Relaxed surfaces of Sc3Co2Si3 (Cmcm)

Miller indices refer to the conventional cell with roughly a = 3.9 Å, b = 9.9 Å, c = 12.8 Å. A slab's termination, or an adsorbate's site, needn't be the most stable one. Unless it was free, the lattice is the bulk crystal's, which may come from another functional.

A (010) slab (12 Co, 18 Sc and 18 Si atoms, net moment 3.7 μB), relaxed in r2SCAN:
48
Lattice="3.9475 0 0 0 12.8627 0 0 0 28.0157" pbc="T T F"
Sc 1.974 1.411 7.582
Sc 1.974 5.02 7.582
Si 0 6.96 7.811
Si 0 12.334 7.811
Sc 0 9.647 8.026
Si 0 3.216 8.289
Co 1.974 7.519 8.763
Co 1.974 11.775 8.763
Co 0 1.106 9.469
Co 0 5.325 9.469
Si 1.974 9.647 9.899
Sc 1.974 3.216 10.212
Si 1.974 0.518 10.431
Si 1.974 5.913 10.431
Sc 0 7.873 10.74
Sc 0 11.421 10.74
Sc 0 1.44 12.367
Sc 0 4.991 12.367
Si 1.974 6.956 12.686
Si 1.974 12.338 12.686
Sc 1.974 9.647 12.913
Si 1.974 3.216 13.195
Co 0 7.521 13.643
Co 0 11.773 13.643
Co 1.974 1.09 14.372
Co 1.974 5.342 14.372
Si 0 9.647 14.821
Sc 0 3.216 15.103
Si 0 0.525 15.33
Si 0 5.906 15.33
Sc 1.974 7.871 15.648
Sc 1.974 11.423 15.648
Sc 1.974 1.441 17.276
Sc 1.974 4.99 17.276
Si 0 6.95 17.585
Si 0 12.344 17.585
Sc 0 9.647 17.804
Si 0 3.216 18.117
Co 1.974 7.538 18.547
Co 1.974 11.756 18.547
Co 0 1.087 19.252
Co 0 5.344 19.252
Si 1.974 9.647 19.726
Sc 1.974 3.216 19.99
Si 1.974 0.529 20.204
Si 1.974 5.902 20.204
Sc 0 7.843 20.434
Sc 0 11.451 20.434

A (010) slab with Sc4Si2 beyond the crystal's formula (16 Co, 28 Sc and 26 Si atoms), relaxed in r2SCAN:
70
Lattice="3.9475 0 0 0 25.7254 0 0 0 27.9553" pbc="T T F"
Si 1.974 9.683 7.672
Sc 0 7.971 8.307
Sc 0 11.382 8.343
Sc 0 1.376 9.989
Sc 0 4.942 9.957
Si 1.974 6.899 10.008
Sc 0 14.373 10.036
Si 1.974 12.424 10.063
Sc 0 17.893 10.063
Si 1.974 25.173 10.24
Si 1.974 19.813 10.294
Sc 1.974 9.661 10.362
Sc 1.974 22.492 10.477
Si 1.974 3.178 10.697
Si 1.974 16.115 10.798
Co 0 7.48 11.091
Co 0 11.829 11.129
Co 0 20.372 11.239
Co 0 24.623 11.201
Co 1.974 5.34 11.797
Co 1.974 1.091 11.892
Co 1.974 13.948 11.876
Co 1.974 18.206 11.973
Si 0 9.651 12.271
Si 0 22.502 12.35
Sc 0 3.203 12.609
Sc 0 16.089 12.714
Si 0 5.888 12.787
Si 0 0.514 12.852
Si 0 13.397 12.859
Si 0 18.785 12.926
Sc 1.974 7.852 13.054
Sc 1.974 11.434 13.1
Sc 1.974 20.741 13.216
Sc 1.974 24.282 13.168
Sc 1.974 4.982 14.738
Sc 1.974 1.441 14.787
Sc 1.974 14.289 14.853
Sc 1.974 17.87 14.9
Si 0 6.938 15.028
Si 0 12.326 15.093
Si 0 25.209 15.103
Sc 0 9.634 15.24
Si 0 19.835 15.167
Sc 0 22.519 15.346
Si 0 3.22 15.605
Si 0 16.071 15.682
Co 1.974 7.517 15.981
Co 1.974 11.775 16.076
Co 1.974 24.632 16.063
Co 1.974 20.382 16.158
Co 0 5.351 16.715
Co 0 1.1 16.754
Co 0 13.893 16.824
Co 0 18.242 16.863
Si 1.974 9.608 17.155
Si 1.974 22.545 17.258
Sc 1.974 3.23 17.477
Sc 1.974 16.061 17.591
Si 1.974 0.55 17.715
Si 1.974 5.91 17.66
Sc 0 7.83 17.891
Sc 0 11.35 17.916
Si 1.974 13.299 17.889
Si 1.974 18.823 17.946
Sc 0 20.78 17.997
Sc 0 24.347 17.966
Sc 0 14.34 19.61
Sc 0 17.751 19.647
Si 1.974 16.038 20.282

A (010) slab with Si2 beyond the crystal's formula (16 Co, 24 Sc and 26 Si atoms), relaxed in r2SCAN:
66
Lattice="7.895 0 0 0 12.8627 0 0 0 26.9679" pbc="T T F"
Si 1.974 3.217 8.135
Sc 0.086 1.503 9.373
Sc 3.861 1.503 9.373
Sc 0.086 4.929 9.374
Sc 3.862 4.929 9.374
Si 5.921 6.913 9.749
Si 5.921 12.383 9.749
Si 1.974 6.956 9.792
Si 1.974 12.339 9.792
Sc 1.974 9.647 9.919
Sc 5.921 9.648 9.934
Si 5.921 3.216 10.165
Si 1.974 3.216 10.488
Co 3.956 7.509 10.676
Co 7.887 7.509 10.676
Co 3.956 11.787 10.676
Co 7.887 11.787 10.676
Co 1.974 1.103 11.433
Co 5.921 1.124 11.407
Co 1.974 5.329 11.433
Co 5.921 5.309 11.407
Si 0.001 9.648 11.791
Si 3.947 9.648 11.791
Sc 4.087 3.216 12.174
Sc 7.756 3.216 12.174
Si 3.954 0.52 12.353
Si 7.888 0.52 12.353
Si 3.954 5.913 12.353
Si 7.888 5.913 12.353
Sc 1.974 7.865 12.655
Sc 5.921 7.886 12.66
Sc 1.974 11.431 12.655
Sc 5.921 11.41 12.66
Sc 5.921 1.434 14.311
Sc 1.974 1.455 14.306
Sc 1.974 4.979 14.307
Sc 5.921 5 14.312
Si 0.007 6.951 14.613
Si 3.941 6.951 14.613
Si 0.007 12.345 14.613
Si 3.941 12.345 14.613
Sc 0.139 9.648 14.792
Sc 3.809 9.648 14.792
Si -0.001 3.217 15.175
Si 3.948 3.217 15.175
Co 5.921 7.535 15.533
Co 5.921 11.762 15.533
Co 1.974 7.555 15.559
Co 1.974 11.741 15.559
Co 0.008 1.078 16.29
Co 3.939 1.078 16.29
Co 0.008 5.356 16.29
Co 3.939 5.356 16.29
Si 5.921 9.648 16.478
Si 1.974 9.648 16.801
Sc 1.974 3.217 17.032
Sc 5.921 3.217 17.047
Si 1.974 0.482 17.217
Si 5.921 0.526 17.174
Si 5.921 5.908 17.174
Si 1.974 5.952 17.217
Sc 4.033 7.935 17.593
Sc 7.809 7.935 17.593
Sc 4.033 11.361 17.592
Sc 7.809 11.361 17.592
Si 5.921 9.649 18.832

A (010) slab with Sc2 beyond the crystal's formula (16 Co, 26 Sc and 24 Si atoms), relaxed in r2SCAN:
66
Lattice="3.9475 0 0 0 25.7254 0 0 0 26.2994" pbc="T T F"
Sc 0 11.388 7.737
Sc 0 1.393 9.169
Sc 0 4.988 9.154
Si 1.974 12.369 9.238
Sc 0 14.343 9.186
Sc 0 17.885 9.212
Si 1.974 6.902 9.396
Si 1.974 19.816 9.43
Si 1.974 25.186 9.403
Sc 1.974 9.611 9.533
Sc 1.974 22.501 9.627
Si 1.974 3.195 9.874
Si 1.974 16.09 9.934
Co 0 7.494 10.341
Co 0 11.786 10.293
Co 0 20.374 10.389
Co 0 24.633 10.363
Co 1.974 13.913 11.027
Co 1.974 1.097 11.062
Co 1.974 5.292 11.069
Co 1.974 18.187 11.102
Si 0 9.665 11.452
Si 0 22.51 11.499
Sc 0 3.207 11.793
Sc 0 16.072 11.847
Si 0 0.517 12.025
Si 0 5.9 12.011
Si 0 13.389 12.04
Si 0 18.768 12.059
Sc 1.974 7.872 12.284
Sc 1.974 11.431 12.311
Sc 1.974 20.736 12.342
Sc 1.974 24.281 12.332
Sc 1.974 1.444 13.966
Sc 1.974 4.991 13.957
Sc 1.974 14.296 13.991
Sc 1.974 17.852 14.015
Si 0 6.959 14.241
Si 0 12.338 14.262
Si 0 19.824 14.29
Si 0 25.208 14.272
Sc 0 9.655 14.456
Sc 0 22.518 14.504
Si 0 3.216 14.797
Si 0 16.062 14.851
Co 1.974 7.539 15.198
Co 1.974 20.433 15.23
Co 1.974 24.63 15.235
Co 1.974 11.812 15.273
Co 0 1.09 15.934
Co 0 5.353 15.909
Co 0 13.941 16.007
Co 0 18.231 15.958
Si 1.974 9.637 16.367
Si 1.974 22.531 16.424
Sc 1.974 3.224 16.669
Sc 1.974 16.114 16.77
Si 1.974 0.539 16.896
Si 1.974 5.908 16.87
Si 1.974 18.822 16.902
Sc 0 7.841 17.089
Sc 0 11.383 17.116
Si 1.974 13.357 17.062
Sc 0 20.738 17.145
Sc 0 24.331 17.129
Sc 0 14.335 18.566

A (010) slab with Co2Sc3Si beyond the crystal's formula (24 Co, 36 Sc and 34 Si atoms, net moment 5.5 μB), relaxed in r2SCAN:
94
Lattice="7.895 0 0 0 12.8627 0 0 0 28.0157" pbc="T T F"
Sc 1.975 5.035 7.575
Sc 5.92 5.035 7.576
Sc 2.014 1.34 7.697
Sc 5.88 1.34 7.697
Si 0 6.96 7.818
Si 3.947 7.085 7.815
Si 0 12.296 7.768
Sc -0.001 9.635 8.037
Sc 3.948 9.898 8.026
Si 0 3.205 8.286
Si 3.947 3.224 8.25
Co 1.967 7.52 8.773
Co 5.927 7.519 8.774
Co 1.933 11.7 8.808
Co 5.962 11.699 8.806
Co 0 1.095 9.441
Co 3.947 5.369 9.412
Co 3.947 1.212 9.515
Co 0 5.314 9.468
Si 1.988 9.622 9.904
Si 5.907 9.622 9.905
Sc 2.003 3.2 10.203
Sc 5.891 3.2 10.203
Si 1.992 0.505 10.414
Si 5.903 0.504 10.412
Si 1.979 5.905 10.423
Si 5.916 5.904 10.423
Sc 0 7.865 10.744
Sc 3.947 7.87 10.74
Sc 0 11.43 10.722
Sc 3.946 11.441 10.766
Sc 0.001 1.441 12.36
Sc 3.946 1.448 12.356
Sc 0 4.987 12.357
Sc 3.947 4.991 12.367
Si 1.975 6.955 12.684
Si 5.92 6.953 12.685
Si 1.971 12.348 12.697
Si 5.924 12.347 12.689
Sc 1.972 9.649 12.912
Sc 5.923 9.646 12.912
Si 1.972 3.22 13.198
Si 5.923 3.219 13.195
Co 0 7.514 13.644
Co 3.948 7.513 13.649
Co 3.95 11.767 13.633
Co 7.891 11.774 13.641
Co 1.971 1.096 14.383
Co 5.925 1.089 14.375
Co 1.973 5.349 14.367
Co 5.922 5.348 14.371
Si 3.949 9.642 14.818
Si 7.893 9.643 14.82
Sc 3.95 3.214 15.103
Sc 7.893 3.217 15.104
Si 3.951 0.514 15.319
Si 7.892 0.515 15.327
Si 0.001 5.91 15.331
Si 3.946 5.908 15.332
Sc 1.974 7.872 15.648
Sc 5.921 7.875 15.659
Sc 1.975 11.415 15.66
Sc 5.92 11.422 15.656
Sc 1.975 1.422 17.25
Sc 5.921 1.433 17.294
Sc 1.975 4.992 17.276
Sc 5.921 4.998 17.271
Si 0.005 6.959 17.592
Si 3.942 6.958 17.593
Si 0.019 12.359 17.604
Si 3.93 12.357 17.601
Sc 0.03 9.663 17.813
Sc 3.918 9.663 17.813
Si 0.014 3.241 18.11
Si 3.933 3.241 18.112
Co 5.922 7.549 18.548
Co 1.974 11.651 18.501
Co 1.974 7.494 18.603
Co 5.922 11.768 18.574
Co 3.988 1.162 19.208
Co 7.855 1.164 19.21
Co 3.954 5.343 19.242
Co 7.889 5.343 19.241
Si 5.921 9.657 19.729
Si 1.974 9.639 19.766
Sc 1.973 2.965 19.99
Sc 5.922 3.228 19.979
Si 5.921 0.567 20.248
Si 1.974 5.778 20.201
Si 5.922 5.903 20.197
Sc 0.041 11.523 20.319
Sc 3.907 11.522 20.319
Sc 0.002 7.827 20.44
Sc 3.946 7.827 20.44

A (010) slab with Sc4 beyond the crystal's formula (16 Co, 28 Sc and 24 Si atoms), relaxed in r2SCAN:
68
Lattice="3.9475 0 0 0 25.7254 0 0 0 26.2994" pbc="T T F"
Sc 0 8.009 7.68
Sc 0 11.356 7.707
Sc 0 4.936 9.135
Sc 0 1.376 9.167
Si 1.974 6.91 9.169
Si 1.974 12.424 9.225
Sc 0 14.386 9.214
Sc 0 17.894 9.24
Si 1.974 25.171 9.409
Sc 1.974 9.667 9.519
Si 1.974 19.813 9.462
Sc 1.974 22.49 9.653
Si 1.974 3.182 9.868
Si 1.974 16.116 9.969
Co 0 7.498 10.254
Co 0 11.816 10.284
Co 0 20.372 10.403
Co 0 24.622 10.375
Co 1.974 5.36 10.95
Co 1.974 13.934 11.033
Co 1.974 1.093 11.062
Co 1.974 18.206 11.147
Si 0 9.655 11.441
Si 0 22.499 11.525
Sc 0 3.206 11.779
Sc 0 16.093 11.88
Si 0 0.518 12.025
Si 0 5.886 11.968
Si 0 13.401 12.042
Si 0 18.789 12.1
Sc 1.974 7.858 12.234
Sc 1.974 11.431 12.287
Sc 1.974 24.284 12.34
Sc 1.974 20.742 12.397
Sc 1.974 4.984 13.901
Sc 1.974 1.441 13.959
Sc 1.974 14.294 14.011
Sc 1.974 17.867 14.065
Si 0 6.935 14.2
Si 0 12.323 14.256
Si 0 19.839 14.332
Si 0 25.206 14.274
Sc 0 9.632 14.419
Sc 0 22.518 14.52
Si 0 3.225 14.773
Si 0 16.069 14.858
Co 1.974 7.518 15.153
Co 1.974 24.632 15.237
Co 1.974 11.791 15.266
Co 1.974 20.364 15.351
Co 0 1.103 15.924
Co 0 5.353 15.896
Co 0 13.908 16.014
Co 0 18.225 16.046
Si 1.974 9.61 16.33
Si 1.974 22.542 16.432
Sc 1.974 3.234 16.645
Si 1.974 5.911 16.837
Sc 1.974 16.059 16.78
Si 1.974 0.553 16.889
Sc 0 7.831 17.06
Sc 0 11.339 17.085
Si 1.974 13.301 17.074
Si 1.974 18.814 17.133
Sc 0 24.348 17.132
Sc 0 20.788 17.165
Sc 0 14.369 18.592
Sc 0 17.716 18.623

A (010) slab (8 Co, 12 Sc and 12 Si atoms), relaxed in r2SCAN:
32
Lattice="3.9502 0 0 0 12.8709 0 0 0 23.0982" pbc="T T F"
Sc 0 1.412 7.579
Sc 0 5.024 7.579
Si 1.975 6.962 7.805
Si 1.975 12.344 7.805
Sc 1.975 9.653 8.017
Si 1.975 3.218 8.286
Co 0 7.521 8.761
Co 0 11.786 8.761
Co 1.975 1.111 9.467
Co 1.975 5.325 9.467
Si 0 9.653 9.889
Sc 0 3.218 10.208
Si 0 0.522 10.427
Si 0 5.913 10.427
Sc 1.975 7.877 10.723
Sc 1.975 11.429 10.723
Sc 1.975 1.442 12.375
Sc 1.975 4.994 12.375
Si 0 6.958 12.671
Si 0 12.349 12.671
Sc 0 9.653 12.89
Si 0 3.218 13.209
Co 1.975 7.546 13.631
Co 1.975 11.76 13.631
Co 0 1.085 14.337
Co 0 5.35 14.337
Si 1.975 9.653 14.812
Sc 1.975 3.218 15.081
Si 1.975 0.527 15.293
Si 1.975 5.909 15.293
Sc 0 7.847 15.519
Sc 0 11.459 15.519

A (010) slab with H2O added as an adsorbate (16 Co, 2 H, 1 O, 24 Sc and 24 Si atoms), relaxed in r2SCAN with the first 32 atoms held:
67
Lattice="7.9004 0 0 0 12.8709 0 0 0 23.0982" pbc="T T F"
Sc 0 1.412 6.329
Sc 3.95 1.412 6.329
Sc 0 5.024 6.329
Sc 3.95 5.024 6.329
Si 1.975 6.962 6.555
Si 5.925 6.962 6.555
Si 1.975 12.344 6.555
Si 5.925 12.344 6.555
Sc 1.975 9.653 6.767
Sc 5.925 9.653 6.767
Si 1.975 3.218 7.036
Si 5.925 3.218 7.036
Co 0 7.521 7.511
Co 3.95 7.521 7.511
Co 0 11.786 7.511
Co 3.95 11.786 7.511
Co 1.975 1.111 8.217
Co 5.925 1.111 8.217
Co 1.975 5.325 8.217
Co 5.925 5.325 8.217
Si 0 9.653 8.639
Si 3.95 9.653 8.639
Sc 0 3.218 8.958
Sc 3.95 3.218 8.958
Si 0 0.522 9.177
Si 3.95 0.522 9.177
Si 0 5.913 9.177
Si 3.95 5.913 9.177
Sc 1.975 7.877 9.473
Sc 5.925 7.877 9.473
Sc 1.975 11.429 9.473
Sc 5.925 11.429 9.473
Sc 1.981 1.442 11.13
Sc 5.922 1.442 11.128
Sc 1.981 4.994 11.13
Sc 5.922 4.993 11.128
Si 3.952 6.959 11.42
Si 7.898 6.957 11.419
Si 3.952 12.347 11.42
Si 7.898 12.349 11.419
Sc 0 9.653 11.64
Sc 3.946 9.653 11.64
Si 0.017 3.218 11.945
Si 3.941 3.218 11.991
Co 5.925 7.537 12.388
Co 1.973 7.556 12.36
Co 1.973 11.751 12.36
Co 5.925 11.769 12.388
Co 3.955 1.072 13.09
Co 7.896 1.082 13.084
Co 3.955 5.364 13.09
Co 7.896 5.353 13.084
Si 1.972 9.653 13.559
Si 5.925 9.653 13.558
Sc 5.982 3.218 13.801
Sc 1.962 3.218 13.918
Si 1.969 0.501 14.022
Si 1.969 5.935 14.022
Si 5.926 0.529 14.071
Si 5.926 5.906 14.071
Sc 3.951 7.853 14.27
Sc 7.895 7.851 14.273
Sc 3.951 11.454 14.27
Sc 7.895 11.456 14.273
H 3.437 2.432 15.968
O 2.863 3.218 15.977
H 3.437 4.003 15.968

A (010) slab with H2O added as an adsorbate (16 Co, 2 H, 1 O, 24 Sc and 24 Si atoms, net moment 0.1 μB), relaxed in r2SCAN with the first 32 atoms held:
67
Lattice="7.9004 0 0 0 12.8709 0 0 0 23.0982" pbc="T T F"
Sc 0 1.412 6.329
Sc 3.95 1.412 6.329
Sc 0 5.024 6.329
Sc 3.95 5.024 6.329
Si 1.975 6.962 6.555
Si 5.925 6.962 6.555
Si 1.975 12.344 6.555
Si 5.925 12.344 6.555
Sc 1.975 9.653 6.767
Sc 5.925 9.653 6.767
Si 1.975 3.218 7.036
Si 5.925 3.218 7.036
Co 0 7.521 7.511
Co 3.95 7.521 7.511
Co 0 11.786 7.511
Co 3.95 11.786 7.511
Co 1.975 1.111 8.217
Co 5.925 1.111 8.217
Co 1.975 5.325 8.217
Co 5.925 5.325 8.217
Si 0 9.653 8.639
Si 3.95 9.653 8.639
Sc 0 3.218 8.958
Sc 3.95 3.218 8.958
Si 0 0.522 9.177
Si 3.95 0.522 9.177
Si 0 5.913 9.177
Si 3.95 5.913 9.177
Sc 1.975 7.877 9.473
Sc 5.925 7.877 9.473
Sc 1.975 11.429 9.473
Sc 5.925 11.429 9.473
Sc 1.988 1.445 11.138
Sc 5.912 1.444 11.139
Sc 1.988 4.991 11.138
Sc 5.912 4.991 11.139
Si 0 6.97 11.401
Si 3.95 6.956 11.427
Si 0 12.337 11.401
Si 3.95 12.35 11.427
Sc 0.003 9.653 11.637
Sc 3.947 9.653 11.638
Si 0.001 3.218 11.909
Si 3.951 3.218 12.05
Co 1.972 7.543 12.377
Co 5.928 7.543 12.377
Co 1.972 11.763 12.377
Co 5.928 11.764 12.377
Co 0 1.045 13.049
Co 0 5.391 13.049
Co 3.95 1.082 13.101
Co 3.95 5.354 13.101
Si 1.975 9.653 13.557
Si 5.925 9.653 13.553
Sc 1.839 3.218 13.892
Sc 6.069 3.218 13.894
Si 1.974 0.52 14.053
Si 5.925 0.52 14.056
Si 1.974 5.915 14.053
Si 5.925 5.915 14.056
Sc 3.952 7.856 14.27
Sc 7.898 7.852 14.262
Sc 3.952 11.45 14.27
Sc 7.898 11.455 14.262
O 0.002 3.218 15.518
H 7.894 2.416 16.065
H 7.894 4.02 16.065

A (010) slab with NH3 added as an adsorbate (16 Co, 3 H, 1 N, 24 Sc and 24 Si atoms, net moment 0.1 μB), relaxed in r2SCAN with the first 32 atoms held:
68
Lattice="7.9004 0 0 0 12.8709 0 0 0 23.0982" pbc="T T F"
Sc 0 1.412 6.329
Sc 3.95 1.412 6.329
Sc 0 5.024 6.329
Sc 3.95 5.024 6.329
Si 1.975 6.962 6.555
Si 5.925 6.962 6.555
Si 1.975 12.344 6.555
Si 5.925 12.344 6.555
Sc 1.975 9.653 6.767
Sc 5.925 9.653 6.767
Si 1.975 3.218 7.036
Si 5.925 3.218 7.036
Co 0 7.521 7.511
Co 3.95 7.521 7.511
Co 0 11.786 7.511
Co 3.95 11.786 7.511
Co 1.975 1.111 8.217
Co 5.925 1.111 8.217
Co 1.975 5.325 8.217
Co 5.925 5.325 8.217
Si 0 9.653 8.639
Si 3.95 9.653 8.639
Sc 0 3.218 8.958
Sc 3.95 3.218 8.958
Si 0 0.522 9.177
Si 3.95 0.522 9.177
Si 0 5.913 9.177
Si 3.95 5.913 9.177
Sc 1.975 7.877 9.473
Sc 5.925 7.877 9.473
Sc 1.975 11.429 9.473
Sc 5.925 11.429 9.473
Sc 1.973 1.44 11.124
Sc 5.928 1.44 11.124
Sc 1.975 4.995 11.124
Sc 5.926 4.995 11.124
Si 0 6.958 11.42
Si 3.95 6.957 11.421
Si 0 12.348 11.428
Si 3.95 12.349 11.418
Sc 3.95 9.652 11.641
Sc 0 9.657 11.651
Si 0 3.216 11.957
Si 3.95 3.22 11.951
Co 1.974 7.543 12.375
Co 5.926 7.543 12.375
Co 1.98 11.763 12.379
Co 5.921 11.763 12.378
Co 0 1.082 13.091
Co 3.95 1.087 13.079
Co 0 5.352 13.087
Co 3.95 5.353 13.087
Si 1.976 9.653 13.563
Si 5.924 9.653 13.563
Sc 1.977 3.22 13.824
Sc 5.923 3.22 13.824
Si 1.976 0.529 14.042
Si 5.924 0.529 14.042
Si 1.977 5.913 14.051
Si 5.924 5.913 14.051
Sc 3.95 11.46 14.246
Sc 0 7.838 14.264
Sc 3.95 7.85 14.271
Sc 0 11.446 14.356
N 7.899 11.576 16.679
H 7.886 12.569 16.892
H 0.825 11.174 17.105
H 7.082 11.154 17.105

A (010) slab (16 Co, 24 Sc and 24 Si atoms, net moment 0.1 μB), relaxed in r2SCAN with the first 32 atoms held:
64
Lattice="7.9004 0 0 0 12.8709 0 0 0 23.0982" pbc="T T F"
Sc 0 1.412 6.329
Sc 3.95 1.412 6.329
Sc 0 5.024 6.329
Sc 3.95 5.024 6.329
Si 1.975 6.962 6.555
Si 5.925 6.962 6.555
Si 1.975 12.344 6.555
Si 5.925 12.344 6.555
Sc 1.975 9.653 6.767
Sc 5.925 9.653 6.767
Si 1.975 3.218 7.036
Si 5.925 3.218 7.036
Co 0 7.521 7.511
Co 3.95 7.521 7.511
Co 0 11.786 7.511
Co 3.95 11.786 7.511
Co 1.975 1.111 8.217
Co 5.925 1.111 8.217
Co 1.975 5.325 8.217
Co 5.925 5.325 8.217
Si 0 9.653 8.639
Si 3.95 9.653 8.639
Sc 0 3.218 8.958
Sc 3.95 3.218 8.958
Si 0 0.522 9.177
Si 3.95 0.522 9.177
Si 0 5.913 9.177
Si 3.95 5.913 9.177
Sc 1.975 7.877 9.473
Sc 5.925 7.877 9.473
Sc 1.975 11.429 9.473
Sc 5.925 11.429 9.473
Sc 1.975 1.441 11.125
Sc 5.926 1.441 11.125
Sc 1.975 4.994 11.125
Sc 5.925 4.994 11.125
Si 0 6.958 11.422
Si 3.95 6.958 11.421
Si 0 12.349 11.421
Si 3.95 12.349 11.421
Sc 0 9.653 11.642
Sc 3.95 9.654 11.644
Si 0 3.218 11.958
Si 3.95 3.217 11.957
Co 1.975 7.544 12.378
Co 5.925 7.544 12.378
Co 1.976 11.76 12.376
Co 5.925 11.76 12.376
Co 0 1.083 13.087
Co 3.95 1.081 13.086
Co 0 5.353 13.086
Co 3.95 5.352 13.086
Si 1.975 9.653 13.563
Si 5.925 9.653 13.563
Sc 1.976 3.217 13.83
Sc 5.925 3.217 13.83
Si 1.975 0.523 14.046
Si 5.925 0.523 14.046
Si 1.975 5.91 14.047
Si 5.925 5.91 14.047
Sc 0 7.847 14.273
Sc 3.95 7.846 14.273
Sc 0 11.459 14.272
Sc 3.95 11.459 14.274
